Relaxed crystal structures

Hg8Te7S (F-43m), relaxed in r2SCAN+rVV10:
{"group": "F-43m", "cell": {"a": 12.898}, "sites": [["Hg", "16e", 0.1257, 0.1257, 0.1257], ["Hg", "16e", 0.6173, 0.6173, 0.6173], ["Te", "4a", 0, 0, 0], ["Te", "24g", 0.5016, 0.25, 0.25], ["S", "4b", 0.5, 0.5, 0.5]]}
